Relaxed structures: P63/mmc Ti(0001) on C2/c GdNbO4(110)

8 cells of Ti(0001) on 2 of GdNbO4(110), with [1-100] along [001]; the film is strained by +5.0% and −0.2% in the plane and −1.9% along its normal. The learned potential PET-MAD placed the film on the substrate, for up to three pairs of terminations. DFT then relaxed up to 6 Å on each side of the interface, with the rest of the substrate held and the rest of the film rigid, and the same atoms of each slab alone.

The interface (Gd16Nb16O64Ti40), relaxed in r2SCAN+rVV10:
136
Lattice="5.095 0 0 0.3977 12.2277 0 0 0 43.2" pbc="T T F"
O 1.645 6.082 7.325
O 4.391 12.196 7.325
Gd 0.195 4.344 7.791
Gd 2.942 10.458 7.791
O 1.021 2.259 7.902
O 3.767 8.373 7.902
O 3.651 2.837 8.235
O 1.302 8.951 8.235
Nb 4.958 0.909 8.572
Nb 2.61 7.023 8.572
O 3.957 5.699 8.901
O 1.608 11.812 8.901
O 1.31 4.39 9.576
O 4.056 10.504 9.576
Nb 2.514 2.932 9.747
Nb 5.26 9.046 9.747
O 3.851 1.056 10.161
O 1.502 7.17 10.161
O 1.349 1.692 10.618
O 4.095 7.806 10.618
O 3.699 3.663 10.972
Gd 5.001 5.662 11.019
O 1.35 9.777 10.972
Gd 2.653 11.775 11.019
Gd 4.831 2.081 12.22
Gd 2.482 8.195 12.22
O 1.038 4.053 12.255
O 3.785 10.166 12.255
O 3.419 6.012 12.653
O 1.07 12.125 12.653
O 3.22 0.532 12.959
O 0.871 6.646 12.959
Nb 2.268 4.708 13.467
Nb 5.014 10.822 13.467
O 3.462 3.314 13.728
O 1.113 9.428 13.728
O 0.876 2.101 14.224
O 3.622 8.215 14.224
Nb 2.069 0.708 14.486
Nb 4.816 6.822 14.486
O 1.117 4.883 14.994
O 3.864 10.997 14.994
O 3.665 5.518 15.3
O 1.316 11.632 15.3
O 3.263 1.371 15.738
O 0.914 7.485 15.738
Gd 4.617 3.333 15.751
Gd 2.268 9.447 15.751
O 0.677 1.738 16.997
Gd 2.069 5.891 16.984
O 3.423 7.852 16.997
Gd 4.816 12.005 16.984
O 3.021 3.706 17.436
O 0.672 9.82 17.436
O 0.474 4.34 17.742
O 3.22 10.454 17.742
Nb 1.87 2.402 18.25
Nb 4.617 8.516 18.25
O 3.064 1.009 18.511
O 0.715 7.122 18.511
O 3.224 5.909 19.008
O 0.876 12.023 19.008
Nb 4.418 4.516 19.269
Nb 2.069 10.63 19.269
O 0.72 2.577 19.777
O 3.466 8.691 19.777
O 3.267 3.212 20.083
O 0.918 9.326 20.083
Gd 4.246 1.026 20.497
O 0.533 5.196 20.487
O 3.211 11.325 20.534
Gd 1.875 7.133 20.596
Gd 1.673 3.608 21.754
Gd 4.39 9.671 21.759
O 0.537 11.623 21.802
O 2.948 5.589 21.996
O 2.736 1.437 22.158
O 0.367 7.537 22.353
O 0.219 1.969 22.511
O 2.943 8.095 22.708
Nb 1.493 0.168 22.878
O 2.849 10.798 23.147
O 0.208 4.877 23.183
Nb 4.136 6.376 23.231
O 2.742 3.378 23.853
O 5.387 9.716 23.862
Nb 3.997 2.013 23.962
Nb 1.524 8.345 24.122
O 0.675 0.341 24.617
O 2.973 6.552 24.873
Gd 4.184 11.275 24.864
Gd 1.401 4.731 25.046
O 0.392 6.902 25.09
O 0.188 2.774 25.4
O 2.597 9.273 25.712
O 3.275 1.311 25.907
Ti 1.353 1.431 26.446
Ti 4.055 6.17 26.636
Ti 1.614 7.608 26.679
Ti 3.979 3.059 26.911
Ti 1.444 10.54 27.053
Ti 3.96 9.336 27.234
Ti 3.862 0.155 27.525
Ti 1.71 4.621 27.714
Ti 4.951 7.57 29.115
Ti 2.262 12.145 29.223
Ti 4.86 1.786 29.291
Ti 2.346 2.804 29.316
Ti 4.596 4.669 29.266
Ti 2.392 6.411 29.299
Ti 2.226 9.235 29.343
Ti 4.981 10.692 29.446
Ti 3.884 0.124 31.54
Ti 1.386 1.652 31.54
Ti 3.984 3.181 31.54
Ti 1.486 4.709 31.54
Ti 4.083 6.238 31.54
Ti 1.585 7.766 31.54
Ti 4.182 9.295 31.54
Ti 1.685 10.823 31.54
Ti 2.097 0.015 33.852
Ti 4.694 1.543 33.852
Ti 2.197 3.072 33.852
Ti 4.794 4.6 33.852
Ti 2.296 6.129 33.852
Ti 4.893 7.657 33.852
Ti 2.395 9.185 33.852
Ti 4.993 10.714 33.852
Ti 3.854 0.075 35.986
Ti 1.356 1.604 35.986
Ti 3.954 3.132 35.986
Ti 1.456 4.66 35.986
Ti 4.053 6.189 35.986
Ti 1.555 7.717 35.986
Ti 4.152 9.246 35.986
Ti 1.655 10.774 35.986

The strained slab of P63/mmc Ti(0001) alone (Ti40), relaxed in r2SCAN+rVV10:
40
Lattice="5.095 0 0 0.3977 12.2277 0 0 0 22.4" pbc="T T F"
Ti 3.976 0.08 6.777
Ti 1.482 1.61 6.784
Ti 4.077 3.138 6.779
Ti 1.579 4.667 6.78
Ti 4.178 6.196 6.782
Ti 1.676 7.723 6.777
Ti 4.276 9.251 6.782
Ti 1.779 10.78 6.78
Ti 2.208 0.026 8.889
Ti 4.801 1.555 8.886
Ti 2.307 3.089 8.889
Ti 4.904 4.612 8.888
Ti 2.405 6.144 8.886
Ti 5.005 7.671 8.889
Ti 2.503 9.197 8.887
Ti 5.102 10.729 8.887
Ti 3.989 0.105 11.201
Ti 1.492 1.634 11.201
Ti 4.089 3.162 11.201
Ti 1.591 4.691 11.201
Ti 4.188 6.219 11.201
Ti 1.69 7.748 11.201
Ti 4.288 9.276 11.201
Ti 1.79 10.805 11.201
Ti 4.8 1.525 13.513
Ti 2.302 3.053 13.513
Ti 4.899 4.582 13.513
Ti 2.401 6.11 13.513
Ti 4.998 7.639 13.513
Ti 2.501 9.167 13.513
Ti 5.098 10.695 13.513
Ti 2.6 12.224 13.513
Ti 3.959 0.057 15.647
Ti 1.461 1.585 15.647
Ti 4.059 3.114 15.647
Ti 1.561 4.642 15.647
Ti 4.158 6.17 15.647
Ti 1.66 7.699 15.647
Ti 4.258 9.227 15.647
Ti 1.76 10.756 15.647
